Relaxed structures from a DFT study of a Ga dangling bond (backed by two As and one O) near the interface of Al2O3 on cation-terminated In0.5Ga0.5As(001)

They can include metastable forms and reference structures, such as a clean host or a free molecule. Learned potentials proposed many of the starting structures, and made any amorphous part.

A periodic cell (Al58As48Ga28HIn28O98, charge -1), relaxed in r2SCAN:
261
Lattice="11.849 0 0 0 11.7451 0 0.4268 0.5867 31.418" pbc="T T T"
In 6.541 5.628 0.023
In 0.476 0.109 0.066
Ga 9.109 3.133 0.102
O 7.888 10.591 0.133
Ga 2.678 3.309 0.243
In 11.445 6.605 0.275
In 6.147 0.065 0.458
Ga 2.927 9.171 0.864
Ga 8.99 9.275 0.853
As 4.4 4.743 1.513
As 7.665 1.814 1.659
As 10.274 4.712 1.661
As 7.551 7.469 1.746
As 1.699 1.669 1.827
As 1.565 7.469 1.831
As 10.566 10.779 1.885
As 4.442 10.633 2.009
In 0.072 3.224 3.125
In 5.944 3.276 3.082
Ga 9.043 0.369 3.226
Ga 3.126 6.086 3.191
Ga 8.906 6.081 3.246
In 6.024 8.97 3.288
In 0.104 9.12 3.323
Ga 3.028 0.355 3.398
As 1.714 4.641 4.633
As 7.662 10.547 4.624
As 4.486 1.804 4.718
As 10.333 1.843 4.71
As 7.543 4.639 4.69
As 4.359 7.596 4.727
As 10.319 7.576 4.675
As 1.709 10.555 4.791
In 6.064 0.254 6.138
In 0.121 6.133 6.123
Ga 8.984 9.083 6.137
In 11.916 0.32 6.171
Ga 3.065 3.226 6.163
Ga 8.948 3.236 6.178
In 6.001 6.146 6.178
Ga 3.054 9.088 6.226
As 7.619 1.744 7.634
As 1.698 1.767 7.628
As 4.41 4.681 7.642
As 10.348 4.687 7.607
As 1.678 7.611 7.636
As 7.607 7.641 7.616
As 4.448 10.562 7.631
As 10.332 10.555 7.611
Ga 3.067 0.288 9.086
Ga 8.988 0.281 9.096
In 6.021 3.217 9.112
In 11.934 3.221 9.111
Ga 3.049 6.15 9.095
Ga 8.991 6.164 9.065
In 6.018 9.094 9.127
In 11.921 9.088 9.097
As 7.632 4.714 10.546
As 1.677 10.571 10.532
As 4.424 1.749 10.562
As 10.356 1.731 10.576
As 1.669 4.722 10.557
As 4.426 7.585 10.563
As 10.349 7.59 10.556
As 7.623 10.577 10.56
Ga 3.046 3.247 11.987
Ga 9 3.249 12.019
Ga 3.017 9.06 11.966
Ga 8.975 9.068 11.991
In 6.071 0.337 12.053
In 11.957 0.268 12.079
In 6.048 6.155 12.08
In 11.938 6.152 12.094
As 4.407 10.525 13.349
As 1.677 1.843 13.471
As 7.651 1.843 13.511
As 4.422 4.658 13.484
As 7.655 7.645 13.525
As 1.673 7.664 13.537
As 10.33 10.485 13.464
As 10.362 4.66 13.552
Ga 3.095 0.299 14.747
Ga 9.062 0.325 14.893
Ga 3.061 6.136 14.918
In 6.004 9.168 14.898
Ga 8.972 6.113 15.027
In 11.918 3.193 15.115
In 6.029 3.27 15.055
In 11.822 9.024 15.058
As 1.62 10.732 16.202
As 4.535 1.494 16.321
As 7.488 10.797 16.287
As 4.49 7.589 16.362
As 10.328 1.653 16.529
As 7.721 4.62 16.54
As 1.777 4.712 16.465
As 10.379 7.463 16.647
Ga 2.892 9.07 17.389
Ga 8.757 9.13 17.482
Ga 3.079 2.906 17.612
In 6.418 6.464 17.751
In 0.377 0.525 17.972
O 1.527 8.004 18.143
In 6.117 0.41 18.29
In 0.482 6.188 18.27
Ga 9.041 2.981 18.418
O 7.372 8.181 18.371
O 1.631 2.123 18.573
O 4.345 3.326 18.94
O 7.859 1.405 18.985
O 2.824 10.017 19.086
O 8.765 10.149 19.129
O 3.382 6.016 19.503
O 4.341 0.698 19.608
Al 1.372 8.986 19.579
O 0.741 4.625 19.747
Al 7.229 9.295 19.75
O 5.73 10.231 19.691
Al 4.602 4.84 19.766
O 6.081 5.845 19.769
O 11.529 9.343 19.851
O 11.66 11.774 19.931
Al 1.171 2.956 20.054
Al 10.208 10.639 20.121
Al 4.056 10.782 20.136
O 11.804 6.96 20.47
Al 4.389 2.244 20.569
Al 8.021 1.437 20.77
O 11.494 2.5 20.827
O 6.287 2.193 20.93
O 2.284 8.314 20.947
Al 3.122 6.81 20.984
O 9.602 0.48 21.147
O 2.616 2.929 21.082
Al 0.484 5.511 21.23
O 7.23 8.205 21.192
Al 6.226 6.711 21.338
Al 11.035 8.342 21.339
O 4.775 4.032 21.363
O 9.625 9.545 21.424
O 8.585 3.08 21.529
Al 11.452 0.831 21.614
O 3.214 10.615 21.801
Al 10.32 3.278 21.944
Al 6.734 3.685 21.913
O 2.149 5.659 21.987
O 4.578 6.928 21.979
O 7.364 11.916 21.959
O 4.317 1.208 22.184
O 10.991 4.903 22.227
O 1.27 0.916 22.387
Al 3.099 4.076 22.421
O 6.955 5.439 22.351
O 9.924 7.389 22.477
Al 8.523 8.553 22.493
O 0.366 9.043 22.535
Al 2.183 9.243 22.465
Al 5.999 1.098 22.613
Al 9.012 11.487 22.821
Al 2.895 12.1 22.818
O 10.897 11.447 23.054
O 11.036 2.329 23.265
O 6.538 2.706 23.377
Al 10.314 6.019 23.479
O 1.639 3.738 23.607
O 2.91 8.093 23.633
O 4.187 4.746 23.69
O 8.583 9.957 23.68
Al 1.06 2.055 23.786
Al 3.839 6.554 23.784
O 7.63 7.684 23.835
Al 11.836 10.218 23.824
O 8.858 1.162 23.969
Al 7.308 5.982 24.034
O 1.819 10.325 24.076
O 8.983 5.17 24.238
O 6.18 0.467 24.39
O 2.818 1.271 24.365
O 11.781 6.349 24.442
Al 7.35 1.776 24.609
Al 1.215 5.096 24.723
O 5.302 6.802 24.732
Al 10.341 1.67 24.9
Al 8.2 8.93 25.099
Al 2.428 8.97 25.096
O 12.119 1.449 25.24
Al 5.065 4.65 25.235
O 6.828 4.787 25.249
O 11.048 9.543 25.244
O 2.66 5.93 25.253
O 6.376 9.538 25.395
O 9.495 7.556 25.562
Al 8.56 4.135 25.711
Al 11.428 7.756 25.703
O 10.257 3.348 25.792
Al 3.719 1.452 25.88
Al 5.419 8.149 25.889
Al 6.099 11.219 25.856
O 4.651 3.021 25.964
O 7.847 2.516 26.08
O 1.271 8.301 26.215
O 3.753 8.748 26.221
O 1.06 4.295 26.31
O 9.777 12.233 26.282
O 4.595 11.795 26.552
O 8.612 9.691 26.699
Al 10.309 10.495 26.699
Al 0.768 1.039 26.843
O 4.56 5.353 26.906
Al 2.646 5.098 27.015
O 2.422 1.482 27.128
Al 11.445 3.654 27.091
Al 9.399 6.64 27.06
O 11.163 6.555 27.055
O 6.59 7.465 27.084
O 12.125 11.164 27.065
O 6.971 12.039 27.21
O 8.745 5.032 27.259
Al 8.483 1.265 27.369
Al 2.622 8.086 27.598
Al 4.883 3.655 27.732
O 11.576 2.059 27.875
O 1.943 6.442 27.986
Al 7.647 8.828 28.035
Al 5.621 6.323 28.129
O 3.13 3.804 28.209
O 10.839 9.444 28.215
O 4.184 7.55 28.415
O 6.072 9.701 28.446
Al 5.435 12.095 28.356
O 4.94 2.084 28.471
O 8.83 2.653 28.545
O 6.292 4.603 28.478
Al 12.132 6.195 28.451
O 8.881 7.453 28.471
Al 12.23 10.408 28.624
Al 8.037 4.207 28.723
O 11.769 4.485 28.689
O 1.978 9.515 28.693
Al 3.106 1.948 28.759
O 9.253 12.038 28.825
Al 10.573 1.406 29.229
O 3.732 11.895 29.152
Al 5.209 8.556 29.435
Al 10.007 8.466 29.463
O 8.45 9.491 29.523
O 6.204 7.105 29.747
O 11.453 7.176 29.681
O 11.765 11.764 29.723
Al 3.041 10.466 29.766
Al 8.088 11.149 29.792
O 6.534 12.019 29.834
O 1.741 2.124 29.917
Al 0.657 3.528 30.022
O 8.344 4.743 30.435
O 10.909 2.67 30.573
O 4.195 9.373 30.59
H 4.141 3.245 30.69
O 1.507 4.648 31.064
O 10.473 8.809 31.181
O 2.15 10.772 31.25

A periodic cell (Al58As48Ga28HIn28O98, net moment 1 μB), relaxed in r2SCAN:
261
Lattice="11.849 0 0 0 11.7451 0 0.4268 0.5867 31.418" pbc="T T T"
In 6.543 5.631 0.022
In 0.469 0.116 0.062
Ga 9.111 3.137 0.104
O 7.895 10.602 0.129
Ga 2.676 3.314 0.24
In 11.445 6.612 0.275
In 6.151 0.07 0.456
Ga 2.924 9.18 0.865
Ga 8.992 9.283 0.852
As 4.402 4.744 1.515
As 7.669 1.816 1.663
As 10.278 4.716 1.663
As 7.555 7.473 1.746
As 1.699 1.672 1.825
As 1.567 7.472 1.832
As 10.567 10.783 1.89
As 4.446 10.638 2.008
In 0.075 3.227 3.123
In 5.947 3.278 3.081
Ga 9.045 0.373 3.229
Ga 3.13 6.088 3.19
Ga 8.908 6.083 3.244
In 6.026 8.971 3.284
In 0.107 9.121 3.322
Ga 3.03 0.358 3.394
As 1.718 4.641 4.635
As 7.664 10.546 4.626
As 4.489 1.806 4.719
As 10.339 1.846 4.714
As 7.549 4.639 4.694
As 4.363 7.598 4.73
As 10.323 7.578 4.678
As 1.715 10.555 4.793
In 6.066 0.253 6.133
In 0.126 6.133 6.118
Ga 8.988 9.082 6.134
In 11.921 0.32 6.166
Ga 3.07 3.226 6.16
Ga 8.954 3.238 6.181
In 6.006 6.146 6.173
Ga 3.059 9.089 6.227
As 7.623 1.74 7.637
As 1.704 1.763 7.631
As 4.415 4.681 7.644
As 10.358 4.689 7.617
As 1.684 7.606 7.641
As 7.614 7.636 7.619
As 4.453 10.563 7.637
As 10.338 10.555 7.611
Ga 3.072 0.287 9.086
Ga 8.992 0.276 9.09
In 6.025 3.215 9.103
In 11.946 3.219 9.109
Ga 3.057 6.147 9.094
Ga 8.998 6.164 9.066
In 6.023 9.089 9.121
In 11.924 9.085 9.088
As 7.639 4.706 10.546
As 1.679 10.565 10.534
As 10.358 1.732 10.574
As 4.429 1.751 10.568
As 1.685 4.716 10.569
As 4.433 7.582 10.57
As 10.356 7.593 10.567
As 7.63 10.566 10.564
In 6.072 0.326 12.037
Ga 3.058 3.244 11.996
Ga 9.005 3.244 12.012
Ga 3.02 9.056 11.96
Ga 8.969 9.054 11.996
In 11.956 0.266 12.059
In 6.059 6.148 12.069
In 11.95 6.152 12.09
As 4.408 10.524 13.346
As 1.667 1.841 13.468
As 7.662 1.825 13.506
As 4.448 4.654 13.503
As 7.663 7.618 13.543
As 1.684 7.659 13.544
As 10.343 10.472 13.467
As 10.359 4.666 13.558
Ga 3.083 0.294 14.726
Ga 3.075 6.136 14.921
In 5.997 9.147 14.876
Ga 9.039 12.017 14.865
In 6.031 3.223 15.058
In 11.941 3.234 15.098
Ga 9.017 6.128 15.056
In 11.825 9.004 15.066
As 1.63 10.721 16.194
As 4.5 1.483 16.318
As 7.477 10.764 16.285
As 4.49 7.601 16.374
As 10.472 1.519 16.499
As 1.791 4.719 16.476
As 7.691 4.631 16.576
As 10.397 7.464 16.688
Ga 8.358 2.289 17.444
Ga 2.891 9.077 17.404
Ga 8.769 9.132 17.509
Ga 3.081 2.919 17.622
In 6.392 6.504 17.792
In 0.507 0.442 18.07
O 1.534 8.011 18.153
In 0.515 6.194 18.281
In 5.999 12.056 18.268
O 7.384 8.198 18.403
O 1.638 2.137 18.588
O 4.35 3.338 18.938
O 7.808 1.335 18.956
O 2.787 10.045 19.094
O 8.76 10.183 19.134
O 3.375 6.028 19.51
O 4.304 0.7 19.613
Al 1.35 8.975 19.599
O 5.708 10.245 19.675
O 0.727 4.64 19.753
Al 4.595 4.851 19.776
O 6.074 5.86 19.787
Al 7.232 9.323 19.772
O 11.5 9.347 19.829
O 11.692 11.768 19.987
Al 1.168 2.973 20.066
Al 10.208 10.661 20.137
Al 4.02 10.787 20.162
O 11.831 6.989 20.476
Al 4.391 2.255 20.571
Al 8.029 1.462 20.749
O 11.476 2.517 20.8
O 6.295 2.207 20.894
Al 3.124 6.824 20.996
O 2.296 8.335 20.954
O 9.601 0.501 21.126
O 2.618 2.95 21.084
Al 0.488 5.532 21.241
O 7.214 8.233 21.204
Al 11.023 8.357 21.34
O 8.599 3.113 21.441
O 4.782 4.037 21.365
Al 6.221 6.731 21.359
O 9.614 9.565 21.429
Al 11.446 0.866 21.65
O 3.211 10.628 21.818
Al 10.318 3.297 21.931
Al 6.727 3.7 21.889
O 7.365 11.922 21.926
O 2.15 5.671 21.99
O 4.575 6.942 21.99
O 4.327 1.218 22.175
O 10.986 4.92 22.221
O 6.959 5.449 22.346
O 1.277 0.94 22.39
Al 3.096 4.09 22.434
O 9.916 7.399 22.466
Al 8.516 8.565 22.502
O 0.358 9.065 22.523
Al 2.175 9.256 22.479
Al 6.01 1.1 22.606
Al 9.004 11.493 22.813
Al 2.9 12.122 22.823
O 10.886 11.456 23.051
O 11.035 2.322 23.234
O 6.561 2.709 23.345
Al 10.31 6.035 23.483
O 1.63 3.756 23.606
O 2.899 8.104 23.642
O 4.186 4.758 23.693
O 8.57 9.969 23.683
Al 1.074 2.069 23.796
Al 3.827 6.566 23.804
O 7.625 7.687 23.833
Al 11.826 10.229 23.826
O 8.855 1.179 23.945
Al 7.314 5.983 24.033
O 1.807 10.335 24.08
O 8.983 5.169 24.228
O 6.187 0.474 24.375
O 2.823 1.296 24.362
O 11.779 6.364 24.438
Al 7.35 1.788 24.601
Al 1.208 5.11 24.732
O 5.294 6.809 24.745
Al 10.337 1.672 24.891
Al 8.19 8.935 25.104
Al 2.42 8.984 25.107
O 12.115 1.453 25.231
Al 5.064 4.67 25.243
O 6.829 4.791 25.244
O 11.038 9.548 25.241
O 2.656 5.939 25.256
O 6.369 9.544 25.392
O 9.489 7.556 25.557
Al 8.563 4.138 25.708
Al 11.423 7.766 25.709
O 10.26 3.352 25.776
Al 6.095 11.227 25.847
Al 3.72 1.468 25.886
Al 5.412 8.159 25.901
O 4.653 3.034 25.962
O 7.849 2.521 26.072
O 1.263 8.31 26.221
O 3.745 8.759 26.227
O 9.767 0.491 26.263
O 1.057 4.301 26.311
O 4.591 11.802 26.537
O 8.607 9.694 26.7
Al 10.301 10.501 26.701
Al 0.762 1.045 26.84
O 4.557 5.361 26.913
Al 2.643 5.103 27.024
O 2.416 1.49 27.123
Al 11.438 3.661 27.088
Al 9.395 6.644 27.061
O 11.16 6.559 27.054
O 6.589 7.471 27.087
O 12.115 11.171 27.062
O 6.966 12.046 27.2
O 8.749 5.031 27.256
Al 8.48 1.267 27.361
Al 2.617 8.093 27.607
Al 4.884 3.66 27.735
O 11.567 2.064 27.867
O 1.938 6.447 27.989
Al 7.643 8.831 28.039
Al 5.62 6.329 28.135
O 3.129 3.806 28.21
O 10.835 9.447 28.213
O 4.183 7.558 28.415
O 6.068 9.709 28.444
Al 5.435 12.095 28.354
O 4.937 2.085 28.463
O 8.835 2.652 28.54
O 6.295 4.607 28.477
Al 12.127 6.2 28.453
O 8.878 7.456 28.472
Al 12.222 10.415 28.624
Al 8.04 4.207 28.724
O 11.764 4.489 28.687
O 1.971 9.522 28.695
Al 3.103 1.951 28.758
O 9.252 12.035 28.808
O 3.73 11.897 29.145
Al 10.562 1.416 29.223
Al 5.207 8.564 29.438
Al 10.005 8.47 29.464
O 8.447 9.493 29.526
O 11.446 7.179 29.682
O 11.757 11.773 29.72
O 6.202 7.113 29.75
Al 3.036 10.473 29.767
Al 8.091 11.153 29.788
O 6.537 12.026 29.831
O 1.737 2.128 29.915
Al 0.653 3.532 30.02
O 8.345 4.743 30.436
O 10.906 2.675 30.571
O 4.191 9.381 30.591
H 4.144 3.257 30.686
O 1.504 4.652 31.063
O 10.475 8.816 31.181
O 2.148 10.782 31.252

A periodic cell (Al58As48Ga28HIn28O98, charge +1), relaxed in r2SCAN:
261
Lattice="11.849 0 0 0 11.7451 0 0.4268 0.5867 31.418" pbc="T T T"
In 6.543 5.631 0.019
In 0.473 0.112 0.057
Ga 9.111 3.135 0.102
O 7.903 10.604 0.127
Ga 2.676 3.309 0.239
In 11.444 6.613 0.274
In 6.154 0.066 0.453
Ga 2.928 9.175 0.861
Ga 8.996 9.283 0.852
As 4.403 4.742 1.517
As 7.67 1.813 1.663
As 10.279 4.715 1.663
As 7.558 7.472 1.747
As 1.701 1.666 1.826
As 1.568 7.471 1.833
As 10.571 10.784 1.892
As 4.447 10.634 2.007
In 0.076 3.225 3.117
In 5.948 3.275 3.078
Ga 9.046 0.372 3.228
Ga 3.132 6.087 3.188
Ga 8.909 6.079 3.243
In 6.025 8.968 3.282
In 0.109 9.12 3.32
Ga 3.033 0.354 3.394
As 1.718 4.639 4.636
As 7.663 10.544 4.628
As 4.489 1.804 4.722
As 10.338 1.847 4.718
As 7.55 4.633 4.698
As 4.363 7.598 4.736
As 10.324 7.577 4.68
As 1.715 10.553 4.798
In 6.065 0.251 6.13
In 0.127 6.132 6.114
Ga 8.988 9.08 6.131
In 11.918 0.318 6.161
Ga 3.068 3.224 6.157
Ga 8.953 3.235 6.185
In 6.007 6.144 6.168
Ga 3.059 9.087 6.23
As 7.621 1.731 7.648
As 1.702 1.761 7.634
As 4.414 4.681 7.646
As 10.358 4.694 7.624
As 1.683 7.603 7.65
As 7.614 7.634 7.622
As 4.451 10.564 7.645
As 10.336 10.553 7.616
Ga 3.065 0.285 9.084
Ga 8.99 0.265 9.096
In 6.022 3.213 9.097
In 11.944 3.218 9.103
Ga 3.059 6.143 9.094
Ga 8.999 6.17 9.067
In 6.022 9.084 9.116
In 11.921 9.085 9.087
As 7.638 4.707 10.547
As 1.675 10.562 10.543
As 10.357 1.729 10.578
As 4.422 1.752 10.572
As 1.685 4.711 10.575
As 4.432 7.581 10.578
As 10.353 7.601 10.585
As 7.632 10.544 10.583
In 6.06 0.311 12.021
Ga 3.054 3.24 11.998
Ga 9.005 3.245 11.997
Ga 8.975 9.05 12.032
Ga 3.016 9.052 11.961
In 11.95 0.264 12.06
In 6.067 6.152 12.064
In 11.959 6.161 12.083
As 4.406 10.515 13.354
As 1.668 1.83 13.48
As 7.651 1.826 13.49
As 4.443 4.67 13.502
As 10.375 4.652 13.549
As 10.336 10.495 13.505
As 7.668 7.588 13.591
As 1.684 7.662 13.56
Ga 3.086 0.285 14.73
Ga 8.991 0.288 14.873
Ga 3.07 6.136 14.932
In 6.002 9.152 14.883
In 5.98 3.179 15.007
In 11.967 3.251 15.092
Ga 9.084 6.106 15.06
In 11.816 8.995 15.075
As 1.626 10.714 16.195
As 4.494 1.476 16.335
As 7.469 10.773 16.308
As 4.505 7.592 16.377
As 10.469 1.539 16.508
As 1.794 4.727 16.491
As 7.659 4.59 16.568
As 10.398 7.455 16.713
Ga 2.905 9.078 17.422
Ga 8.77 9.134 17.516
Ga 3.083 2.929 17.632
Ga 8.645 2.585 17.663
In 6.377 6.493 17.835
In 0.54 0.427 18.098
O 1.539 8.021 18.152
In 0.538 6.199 18.311
In 6.015 12.082 18.276
O 7.391 8.187 18.405
O 1.636 2.145 18.588
O 7.836 1.492 18.89
O 4.354 3.345 18.94
O 2.788 10.059 19.094
O 8.75 10.203 19.127
O 3.38 6.036 19.511
O 4.315 0.707 19.601
Al 1.348 8.982 19.602
O 5.716 10.257 19.665
O 0.73 4.641 19.765
Al 4.588 4.849 19.795
O 6.08 5.845 19.805
Al 7.233 9.325 19.775
O 11.494 9.349 19.812
O 11.699 11.769 19.995
Al 1.169 2.975 20.076
Al 10.207 10.667 20.137
Al 4.027 10.796 20.164
O 11.839 6.992 20.469
Al 4.395 2.256 20.577
Al 8.034 1.488 20.738
O 11.466 2.523 20.787
O 6.302 2.212 20.869
O 2.3 8.341 20.948
Al 3.124 6.829 21.003
O 9.595 0.511 21.099
O 2.623 2.952 21.085
O 7.212 8.233 21.2
Al 0.487 5.537 21.256
Al 11.021 8.36 21.334
O 8.604 3.128 21.424
O 4.783 4.029 21.374
Al 6.223 6.733 21.377
O 9.606 9.563 21.413
Al 11.444 0.88 21.66
O 3.216 10.629 21.811
Al 10.319 3.308 21.935
Al 6.718 3.704 21.89
O 7.366 11.926 21.895
O 2.151 5.672 21.989
O 4.575 6.941 21.99
O 4.334 1.207 22.165
O 10.982 4.929 22.227
O 1.281 0.946 22.384
Al 3.09 4.09 22.445
O 6.954 5.447 22.354
O 9.919 7.403 22.458
Al 8.517 8.565 22.499
O 0.36 9.072 22.507
Al 2.178 9.258 22.477
Al 6.014 1.085 22.608
Al 9.001 11.495 22.801
Al 2.9 12.118 22.824
O 10.881 11.449 23.025
O 11.037 2.31 23.219
O 6.563 2.697 23.332
Al 10.3 6.048 23.495
O 1.625 3.759 23.604
O 2.901 8.106 23.637
O 4.187 4.755 23.696
O 8.568 9.972 23.67
Al 1.083 2.068 23.8
Al 3.827 6.565 23.819
O 7.629 7.688 23.825
Al 11.826 10.232 23.817
O 8.857 1.182 23.927
Al 7.295 5.99 24.047
O 1.811 10.34 24.068
O 8.974 5.174 24.228
O 6.198 0.462 24.364
O 2.827 1.302 24.356
O 11.781 6.37 24.434
Al 7.354 1.784 24.598
Al 1.206 5.115 24.735
O 5.311 6.81 24.734
Al 10.335 1.673 24.89
Al 8.193 8.939 25.099
Al 2.424 8.989 25.104
O 12.113 1.446 25.223
Al 5.064 4.649 25.246
O 6.825 4.778 25.244
O 11.039 9.553 25.231
O 2.657 5.944 25.253
O 6.374 9.541 25.385
O 9.495 7.555 25.546
Al 8.564 4.138 25.705
Al 11.427 7.772 25.709
O 10.266 3.355 25.764
Al 6.098 11.222 25.845
Al 3.719 1.461 25.888
Al 5.418 8.158 25.901
O 4.657 3.021 25.96
O 7.856 2.518 26.064
O 1.266 8.316 26.216
O 3.75 8.755 26.219
O 9.765 0.491 26.253
O 1.06 4.3 26.309
O 4.59 11.794 26.527
O 8.611 9.693 26.694
Al 10.303 10.503 26.699
Al 0.759 1.044 26.838
O 4.558 5.354 26.906
Al 2.645 5.1 27.027
O 11.163 6.561 27.049
O 2.414 1.485 27.12
Al 11.438 3.663 27.087
Al 9.398 6.645 27.055
O 6.595 7.466 27.081
O 12.112 11.17 27.059
O 6.965 12.046 27.194
O 8.754 5.03 27.252
Al 8.481 1.265 27.36
Al 2.621 8.092 27.603
Al 4.886 3.654 27.737
O 11.565 2.064 27.861
O 1.939 6.448 27.984
Al 7.646 8.829 28.036
Al 5.624 6.325 28.13
O 3.131 3.801 28.208
O 10.836 9.443 28.207
O 4.187 7.554 28.407
O 6.068 9.707 28.434
Al 5.437 12.088 28.354
O 4.937 2.078 28.46
O 8.833 2.651 28.535
O 6.296 4.604 28.473
Al 12.128 6.2 28.451
O 8.881 7.456 28.465
Al 12.224 10.411 28.62
Al 8.041 4.207 28.722
O 11.768 4.488 28.685
O 1.973 9.519 28.69
Al 3.103 1.944 28.756
O 9.256 12.032 28.801
O 3.73 11.892 29.141
Al 10.565 1.413 29.221
Al 5.209 8.561 29.432
Al 10.006 8.468 29.461
O 8.447 9.491 29.523
O 6.206 7.111 29.745
O 11.446 7.177 29.681
O 11.76 11.77 29.717
Al 3.037 10.468 29.764
Al 8.097 11.152 29.787
O 6.541 12.02 29.828
O 1.738 2.126 29.914
Al 0.654 3.531 30.021
O 8.346 4.742 30.435
O 10.906 2.673 30.568
O 4.193 9.376 30.587
H 4.147 3.256 30.687
O 1.504 4.647 31.067
O 10.476 8.816 31.179
O 2.15 10.778 31.25
